Relaxed structures from a DFT study of Cd on B's site at the coherent twin boundary on (111) in BN (F-43m)

They can include metastable forms and reference structures, such as a clean host or a free molecule. Learned potentials proposed many of the starting structures, and made any amorphous part.

A guest at one site (B191CdN192, charge -1), relaxed in r2SCAN:
384
Lattice="7.6573 -4.4209 0 0 8.8419 0 0 0 33.382" pbc="T T T"
N 6.38 -2.21 1.518
N 0.003 0.001 1.514
N 2.552 0 1.52
N 5.102 0.001 1.514
N 7.656 0 1.518
N 1.277 2.21 1.52
N 3.828 2.21 1.52
N 6.382 2.211 1.518
N 2.552 4.418 1.514
N 5.106 4.421 1.518
N 1.276 6.63 1.518
N 3.829 6.63 1.518
B 5.105 -2.948 2.047
B 1.277 -0.737 2.046
B 3.828 -0.737 2.046
B 6.375 -0.734 2.042
B 0.001 1.473 2.046
B 5.104 1.473 2.046
B 1.276 3.683 2.046
B 3.828 3.683 2.046
B 6.387 3.687 2.042
B 0 5.894 2.047
B 2.552 5.887 2.042
B 2.552 1.473 2.051
N 5.105 -2.948 3.599
N 3.827 -0.739 3.594
N 6.369 -0.73 3.585
N -0.001 1.476 3.594
N 2.552 1.473 3.604
N 5.105 1.476 3.594
N 1.274 3.683 3.594
N 3.831 3.683 3.594
N 6.393 3.691 3.585
N 0 5.894 3.599
N 2.552 5.88 3.585
N 1.278 8.103 3.594
B 6.387 -3.679 4.124
B 5.098 -1.472 4.124
B 7.638 -1.463 4.107
B 1.277 0.737 4.134
B 3.828 0.737 4.134
B 6.375 0.742 4.124
B 2.552 2.946 4.134
B 5.124 2.958 4.107
B 1.275 5.15 4.124
B 3.83 5.15 4.124
B 2.552 7.346 4.107
B 0.007 7.37 4.124
N 7.616 -1.45 5.63
N 5.146 2.971 5.63
N 2.552 7.32 5.63
N 6.388 -3.673 5.679
N 5.092 -1.473 5.679
N 1.272 0.734 5.687
N 3.832 0.734 5.687
N 6.374 0.748 5.679
N 2.552 2.951 5.687
N 1.27 5.146 5.679
N 3.835 5.146 5.679
N 0.013 7.368 5.679
B 6.361 -2.197 6.203
B 2.552 -0.07 6.19
B 0.01 0.005 6.215
B 5.095 0.005 6.215
B 7.636 0.01 6.203
B 1.216 2.245 6.19
B 3.889 2.245 6.19
B 6.401 2.223 6.203
B 2.552 4.41 6.215
B 5.126 4.431 6.203
B 1.278 6.607 6.203
B 3.827 6.607 6.203
N 2.552 -0.339 7.653
N 0.983 2.379 7.653
N 4.122 2.379 7.654
N 6.318 -2.192 7.777
N 0.015 0.008 7.773
N 5.09 0.008 7.773
N 7.609 0.045 7.777
N 6.444 2.229 7.777
N 2.552 4.403 7.773
N 5.153 4.466 7.777
N 1.261 6.567 7.777
N 3.844 6.567 7.777
B 5.105 -2.948 8.302
B 7.601 -2.901 8.28
B 3.816 -0.81 8.28
B 6.353 -0.721 8.302
B 5.162 1.52 8.28
B 1.207 3.709 8.28
B 3.898 3.709 8.28
B 6.409 3.7 8.302
B 0 5.894 8.302
B 2.552 5.862 8.302
B 1.289 8.032 8.28
Cd 2.552 1.473 8.353
N 5.105 -2.948 9.901
N 1.284 -0.741 9.901
N 3.821 -0.741 9.901
N 6.374 -0.733 9.895
N 0.001 1.482 9.901
N 5.104 1.482 9.901
N 1.269 3.679 9.901
N 3.836 3.679 9.901
N 6.388 3.688 9.895
N 0 5.894 9.901
N 2.552 5.887 9.895
N 2.553 1.473 10.287
B 6.381 -2.208 10.419
B 0.007 0.004 10.408
B 5.098 0.004 10.408
B 7.655 -0.001 10.419
B 6.381 2.213 10.419
B 2.553 4.413 10.408
B 5.107 4.42 10.419
B 1.279 6.63 10.419
B 3.826 6.63 10.419
B 2.552 -0.005 10.51
B 1.272 2.213 10.51
B 3.833 2.213 10.51
N 6.377 -2.206 12.001
N 0.004 0.002 11.997
N 5.101 0.002 11.997
N 7.651 0.002 12.001
N 6.386 2.215 12.001
N 2.553 4.417 11.997
N 5.111 4.423 12.001
N 1.278 6.625 12.001
N 3.827 6.625 12.001
N 2.553 -0.039 12.068
N 1.243 2.23 12.069
N 3.862 2.23 12.069
B 6.383 -3.681 12.51
B 5.101 -1.474 12.51
B 7.643 -1.465 12.541
B 1.271 0.734 12.542
B 3.834 0.734 12.543
B 6.379 0.74 12.51
B 2.553 2.953 12.543
B 5.12 2.956 12.541
B 1.274 5.154 12.51
B 3.831 5.154 12.51
B 0.004 7.368 12.51
B 2.553 7.351 12.541
N 6.383 -3.682 14.09
N 5.102 -1.473 14.09
N 7.646 -1.467 14.108
N 1.273 0.735 14.107
N 3.832 0.735 14.107
N 6.379 0.739 14.09
N 2.553 2.951 14.107
N 5.117 2.954 14.108
N 1.275 5.155 14.09
N 3.83 5.155 14.09
N 0.003 7.369 14.09
N 2.553 7.354 14.108
B 5.105 -2.947 14.6
B 7.654 -2.945 14.611
B 3.829 -0.741 14.611
B 6.376 -0.734 14.609
B 2.553 1.474 14.613
B 5.109 1.476 14.611
B 1.272 3.686 14.611
B 3.833 3.686 14.611
B 6.387 3.687 14.609
B 0 5.894 14.6
B 2.553 5.888 14.609
B 1.276 8.101 14.611
N 5.105 -2.947 16.175
N 7.656 -2.947 16.18
N 3.829 -0.739 16.18
N 6.377 -0.735 16.18
N 2.553 1.473 16.181
N 5.107 1.474 16.18
N 1.275 3.685 16.18
N 3.83 3.685 16.18
N 6.385 3.686 16.18
N 0 5.894 16.175
N 2.553 5.89 16.18
N 1.276 8.103 16.18
B 6.38 -2.21 16.69
B 0.001 0 16.693
B 2.553 -0.001 16.692
B 5.104 0 16.693
B 7.656 0.001 16.69
B 1.275 2.211 16.692
B 3.83 2.211 16.692
B 6.383 2.211 16.69
B 2.553 4.42 16.693
B 5.107 4.422 16.69
B 1.276 6.629 16.69
B 3.829 6.629 16.69
N 6.38 -2.21 18.259
N 0.001 0 18.26
N 2.553 -0.001 18.26
N 5.104 0 18.26
N 1.276 2.21 18.26
N 3.829 2.21 18.26
N 6.382 2.211 18.259
N -0.001 4.421 18.259
N 2.553 4.42 18.26
N 5.106 4.421 18.259
N 1.276 6.63 18.259
N 3.829 6.63 18.259
B 6.381 -3.684 18.773
B 2.553 -1.474 18.773
B 5.105 -1.474 18.773
B 1.276 0.737 18.774
B 3.829 0.737 18.774
B 6.381 0.737 18.773
B 0 2.947 18.773
B 2.553 2.947 18.774
B 5.105 2.947 18.773
B 1.276 5.157 18.773
B 3.829 5.157 18.773
B 0 7.368 18.773
N 6.381 -3.684 20.339
N 2.552 -1.474 20.339
N 5.105 -1.474 20.339
N 1.276 0.737 20.339
N 3.829 0.737 20.339
N 6.381 0.737 20.339
N 0 2.947 20.339
N 2.552 2.947 20.339
N 5.105 2.947 20.339
N 1.276 5.157 20.339
N 3.829 5.157 20.339
N 0 7.368 20.339
B 5.105 -2.948 20.854
B 1.276 -0.737 20.854
B 3.829 -0.737 20.854
B 6.381 -0.737 20.854
B 0 1.473 20.854
B 2.552 1.473 20.855
B 5.105 1.473 20.854
B 1.276 3.684 20.854
B 3.829 3.684 20.854
B 6.381 3.684 20.854
B 0 5.894 20.855
B 2.552 5.894 20.854
N 5.105 -2.948 22.418
N 1.276 -0.737 22.418
N 3.829 -0.737 22.418
N 6.381 -0.737 22.418
N 0 1.473 22.418
N 2.552 1.473 22.418
N 5.105 1.473 22.418
N 1.276 3.684 22.418
N 3.829 3.684 22.418
N 6.381 3.684 22.418
N 0 5.894 22.418
N 2.552 5.894 22.418
B 3.829 -2.211 22.935
B 6.381 -2.211 22.935
B 0 0 22.935
B 2.552 0 22.935
B 5.105 0 22.935
B 1.276 2.21 22.935
B 3.829 2.21 22.935
B 6.381 2.21 22.935
B 0 4.421 22.935
B 2.552 4.421 22.935
B 5.105 4.421 22.935
B 1.276 6.631 22.935
N 3.829 -2.211 24.496
N 6.381 -2.211 24.496
N 0 0 24.496
N 2.552 0 24.496
N 5.105 0 24.496
N 1.276 2.21 24.496
N 3.829 2.21 24.496
N 6.381 2.21 24.496
N 0 4.421 24.496
N 2.552 4.421 24.496
N 5.105 4.421 24.496
N 1.276 6.631 24.496
B 6.381 -3.684 25.019
B 2.552 -1.474 25.019
B 5.105 -1.474 25.019
B 1.276 0.736 25.019
B 3.829 0.736 25.019
B 6.381 0.736 25.019
B 0 2.947 25.019
B 2.552 2.947 25.019
B 5.105 2.947 25.019
B 1.276 5.157 25.019
B 3.829 5.157 25.019
B 0 7.368 25.019
N 6.381 -3.684 26.591
N 2.552 -1.474 26.591
N 5.105 -1.474 26.591
N 1.276 0.736 26.591
N 3.829 0.736 26.591
N 6.381 0.736 26.591
N 0 2.947 26.591
N 2.552 2.947 26.591
N 5.105 2.947 26.591
N 1.276 5.157 26.591
N 3.829 5.157 26.591
N 0 7.368 26.591
B 3.829 -2.211 27.114
B 6.381 -2.211 27.114
B 0 0 27.115
B 2.552 0 27.114
B 5.105 0 27.115
B 1.276 2.21 27.114
B 3.829 2.21 27.114
B 6.381 2.21 27.114
B 0 4.421 27.114
B 2.552 4.421 27.115
B 5.105 4.421 27.114
B 1.276 6.631 27.114
N 3.829 -2.211 28.67
N 6.381 -2.211 28.67
N 0 0 28.67
N 2.552 0 28.67
N 5.105 0 28.67
N 1.276 2.21 28.67
N 3.829 2.21 28.67
N 6.381 2.21 28.67
N 0 4.421 28.67
N 2.552 4.421 28.67
N 5.105 4.421 28.67
N 1.276 6.631 28.67
B 5.105 -2.948 29.193
B 1.276 -0.737 29.193
B 3.829 -0.737 29.193
B 6.381 -0.737 29.193
B 0 1.473 29.193
B 2.552 1.473 29.193
B 5.105 1.473 29.193
B 1.276 3.684 29.193
B 3.829 3.684 29.193
B 6.381 3.684 29.193
B 0 5.894 29.193
B 2.552 5.894 29.193
N 5.105 -2.948 30.747
N 1.276 -0.737 30.747
N 3.829 -0.737 30.747
N 6.381 -0.737 30.747
N 0 1.473 30.747
N 2.552 1.473 30.746
N 5.105 1.473 30.747
N 1.276 3.684 30.747
N 3.829 3.684 30.747
N 6.381 3.684 30.747
N 0 5.894 30.747
N 2.552 5.894 30.747
B 6.381 -3.684 31.271
B 2.552 -1.474 31.272
B 5.105 -1.474 31.271
B 1.277 0.737 31.271
B 3.828 0.737 31.271
B 6.381 0.737 31.271
B 0 2.947 31.272
B 2.552 2.947 31.271
B 5.105 2.947 31.272
B 1.276 5.157 31.271
B 3.829 5.157 31.271
B 0 7.368 31.271
N 6.381 -3.684 32.823
N 2.552 -1.474 32.825
N 5.105 -1.474 32.823
N 1.277 0.737 32.823
N 3.828 0.737 32.823
N 6.381 0.737 32.823
N 0 2.947 32.825
N 2.552 2.946 32.823
N 5.105 2.947 32.825
N 1.276 5.157 32.823
N 3.829 5.157 32.823
N 0 7.368 32.823
B 0.001 0 33.348
B 5.104 0 33.348
B 2.552 4.419 33.348
B 3.829 -2.211 33.35
B 6.381 -2.211 33.35
B 2.552 0 33.35
B 1.277 2.21 33.35
B 3.828 2.21 33.35
B 6.381 2.21 33.35
B 0 4.421 33.35
B 5.105 4.421 33.35
B 1.276 6.631 33.35

A guest at one site (B191CdN192, charge -1), relaxed in r2SCAN:
384
Lattice="7.6573 -4.4209 0 0 8.8419 0 0 0 33.382" pbc="T T T"
N 3.829 -2.211 1.526
N 6.381 -2.211 1.526
N 0 0 1.527
N 2.552 0 1.526
N 5.105 0 1.525
N 1.276 2.21 1.526
N 3.829 2.21 1.526
N 6.381 2.211 1.526
N 0 4.421 1.526
N 2.552 4.421 1.525
N 5.105 4.421 1.526
N 1.276 6.632 1.526
B 5.105 -2.948 2.052
B 1.276 -0.737 2.054
B 3.828 -0.737 2.051
B 6.381 -0.737 2.051
B 0 1.473 2.054
B 2.552 1.473 2.052
B 5.105 1.474 2.051
B 1.276 3.684 2.051
B 3.829 3.684 2.051
B 6.381 3.684 2.054
B 0 5.895 2.052
B 2.552 5.895 2.051
N 5.105 -2.947 3.603
N 1.276 -0.737 3.605
N 3.828 -0.736 3.6
N 6.381 -0.738 3.6
N 0 1.473 3.605
N 2.553 1.474 3.603
N 5.106 1.474 3.6
N 1.277 3.683 3.6
N 3.829 3.685 3.6
N 6.381 3.684 3.605
N 0 5.894 3.603
N 2.551 5.895 3.6
B 6.382 -3.685 4.135
B 2.552 -1.474 4.13
B 5.102 -1.473 4.127
B 1.275 0.736 4.135
B 3.83 0.739 4.127
B 6.382 0.734 4.127
B 0 2.947 4.13
B 2.555 2.948 4.127
B 5.105 2.947 4.13
B 1.276 5.155 4.127
B 3.827 5.159 4.127
B 0 7.369 4.135
N 6.379 -3.683 5.684
N 2.553 -1.474 5.678
N 5.1 -1.471 5.674
N 1.278 0.738 5.684
N 3.833 0.74 5.674
N 6.381 0.731 5.674
N 0 2.948 5.678
N 2.558 2.95 5.674
N 5.104 2.947 5.678
N 1.276 5.152 5.674
N 3.824 5.161 5.674
N 0 7.366 5.684
B 3.826 -2.209 6.208
B 6.373 -2.205 6.203
B 0 0 6.233
B 2.561 0.004 6.203
B 5.105 0 6.204
B 1.284 2.216 6.203
B 3.831 2.212 6.208
B 6.381 2.201 6.203
B 0 4.418 6.208
B 2.552 4.421 6.204
B 5.096 4.425 6.203
B 1.277 6.622 6.203
N 6.364 -2.191 7.739
N 2.578 0.005 7.739
N 1.293 2.23 7.739
N 6.373 2.186 7.739
N 5.079 4.426 7.739
N 1.284 6.607 7.739
N 3.829 -2.211 7.765
N 0 0 7.787
N 5.105 0 7.757
N 3.828 2.21 7.765
N 0 4.422 7.765
N 2.552 4.421 7.757
B 5.107 -2.949 8.289
B 1.345 -0.777 8.276
B 3.846 -0.739 8.298
B 6.374 -0.721 8.298
B 2.55 1.472 8.289
B 5.094 1.459 8.298
B 0 1.553 8.276
B 6.312 3.644 8.276
B 1.283 3.7 8.298
B 3.811 3.682 8.298
B 0 5.897 8.289
B 2.563 5.88 8.298
N 1.586 -0.916 9.74
N 0 1.831 9.74
N 6.072 3.505 9.74
N 5.121 -2.956 9.865
N 3.895 -0.75 9.883
N 6.359 -0.672 9.883
N 5.06 1.422 9.883
N 2.537 1.464 9.865
N 1.298 3.749 9.883
N 3.762 3.67 9.883
N 2.598 5.843 9.883
N 0 5.913 9.865
B 3.855 -2.226 10.4
B 6.387 -2.14 10.377
Cd 0 0 10.438
B 2.611 -0.041 10.377
B 5.105 0 10.41
B 3.802 2.195 10.4
B 6.317 2.18 10.377
B 1.27 2.281 10.377
B 2.552 4.421 10.41
B 5.047 4.38 10.377
B 0 4.451 10.4
B 1.341 6.601 10.377
N 3.839 -2.216 11.981
N 6.389 -2.206 11.986
N 2.552 -0.009 11.986
N 5.105 0 11.992
N 1.268 2.214 11.986
N 3.819 2.205 11.981
N 6.374 2.215 11.986
N 0 4.432 11.981
N 2.552 4.421 11.992
N 5.105 4.412 11.986
N 1.284 6.636 11.986
N 0 0 12.372
B 2.555 -1.475 12.5
B 5.111 -1.476 12.503
B 3.824 0.733 12.503
B 6.38 0.743 12.503
B 2.547 2.945 12.503
B 5.102 2.945 12.5
B 0 2.951 12.5
B 1.277 5.164 12.503
B 3.833 5.154 12.503
B 6.379 -3.683 12.587
B 1.278 0.738 12.587
B 0 7.366 12.587
N 6.347 -3.665 14.15
N 2.554 -1.474 14.085
N 5.102 -1.473 14.087
N 3.831 0.739 14.087
N 6.382 0.733 14.087
N 1.31 0.756 14.15
N 0 2.949 14.085
N 2.555 2.948 14.087
N 5.104 2.946 14.085
N 1.276 5.154 14.087
N 3.826 5.16 14.087
N 0 7.329 14.15
B 5.091 -2.94 14.626
B 1.282 -0.741 14.625
B 3.829 -0.735 14.597
B 6.379 -0.738 14.597
B 0 1.481 14.625
B 2.566 1.481 14.626
B 5.107 1.473 14.597
B 1.278 3.683 14.597
B 3.829 3.686 14.597
B 6.375 3.68 14.625
B 0 5.879 14.626
B 2.551 5.893 14.597
N 5.094 -2.941 16.193
N 1.28 -0.739 16.191
N 3.828 -0.735 16.176
N 6.38 -0.739 16.176
N 0 1.478 16.191
N 2.564 1.48 16.193
N 5.107 1.473 16.176
N 1.277 3.682 16.176
N 3.83 3.686 16.176
N 6.377 3.682 16.191
N 0 5.882 16.193
N 2.55 5.894 16.176
B 3.824 -2.208 16.695
B 6.377 -2.208 16.696
B 0 0 16.697
B 2.556 0.002 16.696
B 5.105 0 16.687
B 1.28 2.213 16.696
B 3.833 2.213 16.695
B 6.381 2.206 16.696
B 0 4.415 16.695
B 2.552 4.421 16.687
B 5.101 4.423 16.696
B 1.276 6.627 16.696
N 3.825 -2.209 18.265
N 6.38 -2.21 18.265
N 0 0 18.265
N 2.554 0.001 18.265
N 5.105 0 18.261
N 1.278 2.211 18.265
N 3.832 2.212 18.265
N 6.381 2.209 18.265
N 0 4.417 18.265
N 2.552 4.421 18.261
N 5.103 4.422 18.265
N 1.276 6.63 18.265
B 6.38 -3.684 18.777
B 2.552 -1.473 18.778
B 5.103 -1.473 18.776
B 1.277 0.737 18.777
B 3.83 0.738 18.776
B 6.381 0.735 18.776
B 0 2.946 18.778
B 2.554 2.948 18.776
B 5.105 2.948 18.778
B 1.276 5.156 18.776
B 3.827 5.158 18.776
B 0 7.367 18.777
N 6.381 -3.684 20.344
N 2.552 -1.473 20.345
N 5.104 -1.473 20.344
N 1.276 0.737 20.344
N 3.829 0.737 20.344
N 6.381 0.736 20.344
N 0 2.947 20.345
N 2.553 2.948 20.344
N 5.105 2.948 20.345
N 1.276 5.157 20.344
N 3.828 5.158 20.344
N 0 7.368 20.344
B 5.104 -2.947 20.858
B 1.276 -0.737 20.859
B 3.828 -0.737 20.858
B 6.381 -0.737 20.858
B 0 1.473 20.859
B 2.553 1.474 20.858
B 5.105 1.474 20.858
B 1.276 3.684 20.858
B 3.829 3.684 20.858
B 6.381 3.684 20.859
B 0 5.894 20.858
B 2.552 5.894 20.858
N 5.105 -2.947 22.424
N 1.276 -0.737 22.424
N 3.829 -0.737 22.424
N 6.381 -0.737 22.424
N 0 1.473 22.424
N 2.553 1.474 22.424
N 5.105 1.474 22.424
N 1.276 3.684 22.424
N 3.829 3.684 22.424
N 6.381 3.684 22.424
N 0 5.894 22.424
N 2.552 5.894 22.424
B 3.829 -2.21 22.939
B 6.381 -2.211 22.939
B 0 0 22.94
B 2.552 0 22.939
B 5.105 0 22.939
B 1.276 2.21 22.939
B 3.829 2.21 22.939
B 6.381 2.21 22.939
B 0 4.421 22.939
B 2.552 4.421 22.939
B 5.105 4.421 22.939
B 1.276 6.631 22.939
N 3.829 -2.211 24.502
N 6.381 -2.211 24.502
N 0 0 24.502
N 2.552 0 24.502
N 5.105 0 24.502
N 1.276 2.21 24.502
N 3.829 2.21 24.502
N 6.381 2.21 24.502
N 0 4.421 24.502
N 2.552 4.421 24.502
N 5.105 4.421 24.502
N 1.276 6.631 24.502
B 6.381 -3.684 25.024
B 2.552 -1.474 25.024
B 5.105 -1.474 25.024
B 1.276 0.737 25.024
B 3.829 0.737 25.024
B 6.381 0.737 25.024
B 0 2.947 25.024
B 2.552 2.947 25.024
B 5.105 2.947 25.024
B 1.276 5.158 25.024
B 3.829 5.158 25.024
B 0 7.368 25.024
N 6.381 -3.684 26.598
N 2.552 -1.474 26.597
N 5.105 -1.474 26.597
N 1.276 0.737 26.598
N 3.829 0.737 26.597
N 6.381 0.737 26.597
N 0 2.947 26.597
N 2.552 2.947 26.597
N 5.105 2.947 26.597
N 1.276 5.158 26.597
N 3.829 5.158 26.597
N 0 7.368 26.598
B 3.829 -2.211 27.12
B 6.381 -2.211 27.12
B 0 0 27.12
B 2.552 0 27.12
B 5.105 0 27.12
B 1.276 2.21 27.12
B 3.829 2.21 27.12
B 6.381 2.21 27.12
B 0 4.421 27.12
B 2.552 4.421 27.12
B 5.105 4.421 27.12
B 1.276 6.631 27.12
N 3.829 -2.211 28.677
N 6.381 -2.211 28.677
N 0 0 28.677
N 2.552 0 28.677
N 5.105 0 28.677
N 1.276 2.21 28.677
N 3.829 2.21 28.677
N 6.381 2.21 28.677
N 0 4.421 28.677
N 2.552 4.421 28.677
N 5.105 4.421 28.677
N 1.276 6.631 28.677
B 5.105 -2.947 29.198
B 1.276 -0.737 29.198
B 3.829 -0.737 29.198
B 6.381 -0.737 29.198
B 0 1.474 29.198
B 2.552 1.474 29.198
B 5.105 1.474 29.198
B 1.276 3.684 29.198
B 3.829 3.684 29.198
B 6.381 3.684 29.198
B 0 5.895 29.198
B 2.552 5.895 29.198
N 5.105 -2.947 30.755
N 1.276 -0.737 30.755
N 3.829 -0.737 30.755
N 6.381 -0.737 30.755
N 0 1.474 30.755
N 2.552 1.474 30.755
N 5.105 1.474 30.755
N 1.276 3.684 30.755
N 3.829 3.684 30.755
N 6.381 3.684 30.755
N 0 5.895 30.755
N 2.552 5.895 30.755
B 6.381 -3.684 31.277
B 2.552 -1.474 31.277
B 5.105 -1.474 31.277
B 1.276 0.737 31.277
B 3.829 0.737 31.277
B 6.381 0.737 31.277
B 0 2.947 31.277
B 2.552 2.947 31.277
B 5.105 2.947 31.277
B 1.276 5.158 31.277
B 3.829 5.158 31.277
B 0 7.368 31.277
N 6.381 -3.684 32.832
N 2.552 -1.474 32.832
N 5.105 -1.474 32.831
N 1.276 0.737 32.832
N 3.828 0.737 32.831
N 6.381 0.737 32.831
N 0 2.947 32.832
N 2.552 2.947 32.831
N 5.105 2.947 32.832
N 1.276 5.158 32.831
N 3.829 5.158 32.831
N 0 7.368 32.832
B 3.829 -2.211 33.356
B 6.381 -2.211 33.356
B 0 0 33.356
B 2.552 0 33.356
B 5.105 0 33.356
B 1.276 2.21 33.356
B 3.828 2.21 33.356
B 6.381 2.211 33.356
B 0 4.421 33.356
B 2.552 4.421 33.356
B 5.105 4.421 33.356
B 1.276 6.632 33.356
